Relaxed structures: F-43m SiGe(110) on Pnnm RuP2(010)

4 cells of SiGe(110) on 6 of RuP2(010), with [001] along [001]; the film is strained by +4.5% and −2.1% in the plane and −1.0% along its normal. The learned potential PET-MAD placed the film on the substrate, for up to three pairs of terminations. DFT then relaxed up to 6 Å on each side of the interface, with the rest of the substrate held and the rest of the film rigid, and the same atoms of each slab alone.

The interface (Ge48H8P96Ru48Si48), relaxed in r2SCAN+rVV10:
248
Lattice="5.7778 0 0 0 15.3139 0 0 0 60.48" pbc="T T F"
P 0 4.296 7.089
P 2.889 4.296 7.089
P 0 9.4 7.089
P 2.889 9.4 7.089
P 0 14.505 7.089
P 2.889 14.505 7.089
Ru 1.442 2.588 7.887
Ru 4.331 2.588 7.887
Ru 1.442 7.692 7.887
Ru 4.331 7.692 7.887
Ru 1.442 12.797 7.887
Ru 4.331 12.797 7.887
P 0 0.857 8.54
P 2.889 0.857 8.54
P 0 5.961 8.54
P 2.889 5.961 8.54
P 0 11.066 8.54
P 2.889 11.066 8.54
P 1.446 3.389 9.979
P 4.335 3.389 9.979
P 1.446 8.493 9.979
P 4.335 8.493 9.979
P 1.446 13.598 9.979
P 4.335 13.598 9.979
Ru 0.001 0.003 10.751
Ru 2.89 0.003 10.751
Ru 0.001 5.107 10.751
Ru 2.89 5.107 10.751
Ru 0.001 10.212 10.751
Ru 2.89 10.212 10.751
P 1.447 1.716 11.467
P 4.336 1.716 11.467
P 1.447 6.821 11.467
P 4.336 6.821 11.467
P 1.447 11.925 11.467
P 4.336 11.925 11.467
P 0 4.277 12.934
P 2.889 4.277 12.934
P 0 9.381 12.934
P 2.889 9.381 12.934
P 0 14.486 12.934
P 2.889 14.486 12.934
Ru 1.444 2.552 13.678
Ru 4.333 2.552 13.678
Ru 1.444 7.657 13.678
Ru 4.333 7.657 13.678
Ru 1.444 12.762 13.678
Ru 4.333 12.762 13.678
P 0 0.828 14.422
P 2.889 0.828 14.422
P 0 5.932 14.422
P 2.889 5.932 14.422
P 0 11.037 14.422
P 2.889 11.037 14.422
P 1.444 3.38 15.879
P 4.333 3.38 15.879
P 1.444 8.485 15.879
P 4.333 8.485 15.879
P 1.444 13.589 15.879
P 4.333 13.589 15.879
Ru 0 0 16.624
Ru 2.889 0 16.624
Ru 0 5.105 16.624
Ru 2.889 5.105 16.624
Ru 0 10.209 16.624
Ru 2.889 10.209 16.624
P 1.444 1.724 17.368
P 4.333 1.724 17.368
P 1.444 6.829 17.368
P 4.333 6.829 17.368
P 1.444 11.934 17.368
P 4.333 11.934 17.368
P 0 4.277 18.825
P 2.889 4.277 18.825
P 0 9.381 18.825
P 2.889 9.381 18.825
P 0 14.486 18.825
P 2.889 14.486 18.825
Ru 1.444 2.552 19.569
Ru 4.333 2.552 19.569
Ru 1.444 7.657 19.569
Ru 4.333 7.657 19.569
Ru 1.444 12.762 19.569
Ru 4.333 12.762 19.569
P 0 0.828 20.314
P 2.889 0.828 20.314
P 0 5.932 20.314
P 2.889 5.932 20.314
P 0 11.037 20.314
P 2.889 11.037 20.314
P 1.444 3.38 21.771
P 4.333 3.38 21.771
P 1.444 8.485 21.771
P 4.333 8.485 21.771
P 1.444 13.589 21.771
P 4.333 13.589 21.771
Ru 0 0 22.515
Ru 2.889 0 22.515
Ru 0 5.105 22.515
Ru 2.889 5.105 22.515
Ru 0 10.209 22.515
Ru 2.889 10.209 22.515
P 1.444 1.724 23.259
P 4.333 1.724 23.259
P 1.444 6.829 23.259
P 4.333 6.829 23.259
P 1.444 11.934 23.259
P 4.333 11.934 23.259
P 0.011 4.255 24.723
P 2.871 4.254 24.701
P 2.907 9.362 24.693
P 5.766 9.36 24.714
P 0.001 14.471 24.698
P 2.888 14.478 24.712
Ru 4.334 12.765 25.423
Ru 1.438 2.517 25.486
Ru 4.328 2.561 25.465
Ru 4.336 7.627 25.48
Ru 1.451 7.674 25.456
Ru 1.443 12.759 25.459
P 2.893 0.817 26.224
P 5.755 0.813 26.208
P 0.013 5.931 26.221
P 2.867 5.922 26.187
P 0.002 11.037 26.197
P 2.91 11.036 26.166
P 4.346 13.635 27.531
P 4.321 3.511 27.623
P 1.488 8.619 27.6
P 1.462 3.386 27.659
P 4.329 8.5 27.684
P 1.447 13.669 27.655
Ru 5.663 0.017 28.323
Ru 0.081 5.168 28.333
Ru 3.017 10.305 28.315
Ru 5.739 10.275 28.322
Ru 2.947 0.002 28.437
Ru 2.739 5.139 28.37
P 4.411 1.815 29.012
P 1.445 11.936 28.997
P 4.411 12.057 29.005
P 1.326 1.674 29.081
P 4.347 6.762 29.064
P 1.467 6.985 29.057
Ge 3.737 13.88 30.643
Si 2.522 4.516 30.792
Si 2.254 0.802 30.92
Ge 3.377 10.069 30.913
Si 2.051 8.088 31.067
Si 2.123 12.124 31.131
Ge 3.826 2.562 31.154
Ge 3.748 6.479 31.326
Ge 0.976 4.442 32.733
Ge 0.797 0.529 32.83
Si 4.954 10.133 32.768
Si 4.99 14.05 32.759
Si 5.317 2.54 32.935
Ge 0.565 12.097 32.882
Ge 0.696 8.299 32.974
Si 5.27 6.306 33.06
Si 2.234 0.593 34.771
Ge 3.717 2.512 34.768
Si 2.252 4.409 34.772
Ge 3.657 6.322 34.83
Si 2.24 8.281 34.804
Ge 3.642 10.197 34.778
Si 2.145 12.086 34.75
Ge 3.632 13.991 34.759
Ge 0.779 0.6 36.715
Si 5.107 2.514 36.715
Ge 0.779 4.429 36.715
Si 5.107 6.343 36.715
Ge 0.779 8.257 36.715
Si 5.107 10.171 36.715
Ge 0.779 12.086 36.715
Si 5.107 14 36.715
Si 2.218 0.6 38.65
Ge 3.668 2.514 38.65
Si 2.218 4.429 38.65
Ge 3.668 6.343 38.65
Si 2.218 8.257 38.65
Ge 3.668 10.171 38.65
Si 2.218 12.086 38.65
Ge 3.668 14 38.65
Ge 0.779 0.6 40.585
Si 5.107 2.514 40.585
Ge 0.779 4.429 40.585
Si 5.107 6.343 40.585
Ge 0.779 8.257 40.585
Si 5.107 10.171 40.585
Ge 0.779 12.086 40.585
Si 5.107 14 40.585
Si 2.218 0.6 42.52
Ge 3.668 2.514 42.52
Si 2.218 4.429 42.52
Ge 3.668 6.343 42.52
Si 2.218 8.257 42.52
Ge 3.668 10.171 42.52
Si 2.218 12.086 42.52
Ge 3.668 14 42.52
Ge 0.779 0.6 44.455
Si 5.107 2.514 44.455
Ge 0.779 4.429 44.455
Si 5.107 6.343 44.455
Ge 0.779 8.257 44.455
Si 5.107 10.171 44.455
Ge 0.779 12.086 44.455
Si 5.107 14 44.455
Si 2.218 0.6 46.39
Ge 3.668 2.514 46.39
Si 2.218 4.429 46.39
Ge 3.668 6.343 46.39
Si 2.218 8.257 46.39
Ge 3.668 10.171 46.39
Si 2.218 12.086 46.39
Ge 3.668 14 46.39
Ge 0.782 0.602 48.323
Si 5.107 2.517 48.324
Ge 0.782 4.43 48.323
Si 5.107 6.345 48.324
Ge 0.782 8.259 48.323
Si 5.107 10.174 48.324
Ge 0.782 12.087 48.323
Si 5.107 14.002 48.324
Si 2.227 0.604 50.254
Ge 3.667 2.518 50.255
Si 2.227 4.433 50.254
Ge 3.667 6.346 50.255
Si 2.227 8.261 50.254
Ge 3.667 10.175 50.255
Si 2.227 12.09 50.254
Ge 3.667 14.003 50.255
Ge 0.751 0.608 52.128
Si 5.134 2.522 52.145
Ge 0.751 4.436 52.128
Si 5.134 6.351 52.145
Ge 0.751 8.265 52.128
Si 5.134 10.179 52.145
Ge 0.751 12.093 52.128
Si 5.134 14.008 52.145
H 1.585 0.61 53.42
H 4.322 2.524 53.399
H 1.585 4.438 53.42
H 4.322 6.352 53.399
H 1.585 8.267 53.42
H 4.322 10.181 53.399
H 1.585 12.095 53.42
H 4.322 14.009 53.399

The strained slab of F-43m SiGe(110) alone (Ge48H8Si48), relaxed in r2SCAN+rVV10:
104
Lattice="5.7778 0 0 0 15.3139 0 0 0 35.84" pbc="T T F"
Ge 3.79 2.484 6.588
Ge 3.79 6.312 6.588
Ge 3.79 10.141 6.588
Ge 3.79 13.97 6.587
Si 2.605 0.57 7.342
Si 2.605 4.398 7.342
Si 2.605 8.227 7.342
Si 2.605 12.056 7.342
Ge 0.698 0.568 8.719
Si 5.053 2.482 8.679
Ge 0.698 4.396 8.719
Si 5.053 6.311 8.679
Ge 0.698 8.225 8.719
Si 5.053 10.139 8.679
Ge 0.698 12.054 8.719
Si 5.053 13.968 8.679
Si 2.215 0.568 10.649
Ge 3.669 2.482 10.65
Si 2.215 4.397 10.649
Si 2.215 8.225 10.649
Si 2.215 12.054 10.649
Ge 3.669 13.968 10.65
Ge 3.669 6.311 10.65
Ge 3.669 10.14 10.65
Ge 0.768 0.567 12.595
Si 5.096 2.482 12.595
Ge 0.768 4.396 12.595
Si 5.096 6.31 12.595
Ge 0.768 8.224 12.595
Si 5.096 10.139 12.595
Ge 0.768 12.053 12.595
Si 5.096 13.967 12.595
Si 2.207 0.567 14.53
Ge 3.657 2.482 14.53
Si 2.207 4.396 14.53
Ge 3.657 6.31 14.53
Si 2.207 8.224 14.53
Ge 3.657 10.139 14.53
Si 2.207 12.053 14.53
Ge 3.657 13.967 14.53
Ge 0.768 0.567 16.465
Si 5.096 2.482 16.465
Ge 0.768 4.396 16.465
Si 5.096 6.31 16.465
Ge 0.768 8.224 16.465
Si 5.096 10.139 16.465
Ge 0.768 12.053 16.465
Si 5.096 13.967 16.465
Si 2.207 0.567 18.399
Ge 3.657 2.482 18.4
Si 2.207 4.396 18.399
Ge 3.657 6.31 18.4
Si 2.207 8.224 18.399
Ge 3.657 10.139 18.4
Si 2.207 12.053 18.399
Ge 3.657 13.967 18.4
Ge 0.768 0.567 20.335
Si 5.096 2.482 20.334
Ge 0.768 4.396 20.335
Si 5.096 6.31 20.334
Ge 0.768 8.224 20.335
Si 5.096 10.139 20.334
Ge 0.768 12.053 20.335
Si 5.096 13.967 20.334
Si 2.207 0.567 22.27
Ge 3.657 2.482 22.27
Si 2.207 4.396 22.27
Ge 3.657 6.31 22.27
Si 2.207 8.224 22.27
Ge 3.657 10.139 22.27
Si 2.207 12.053 22.27
Ge 3.657 13.967 22.27
Ge 0.77 0.569 24.202
Si 5.096 2.484 24.204
Ge 0.77 4.398 24.202
Si 5.096 6.313 24.204
Ge 0.77 8.226 24.202
Si 5.096 10.141 24.204
Ge 0.77 12.055 24.202
Si 5.096 13.97 24.204
Si 2.215 0.572 26.134
Ge 3.655 2.485 26.135
Si 2.215 4.4 26.134
Ge 3.655 6.314 26.135
Si 2.215 8.229 26.134
Ge 3.655 10.142 26.135
Si 2.215 12.057 26.134
Ge 3.655 13.971 26.135
Ge 0.739 0.575 28.007
Si 5.122 2.49 28.025
Ge 0.739 4.404 28.007
Si 5.122 6.318 28.025
Ge 0.739 8.232 28.007
Si 5.122 10.147 28.025
Ge 0.739 12.061 28.007
Si 5.122 13.975 28.025
H 1.573 0.577 29.3
H 4.31 2.491 29.278
H 1.573 4.406 29.3
H 4.31 6.32 29.278
H 1.573 8.234 29.3
H 4.31 10.148 29.278
H 1.573 12.063 29.3
H 4.31 13.977 29.278
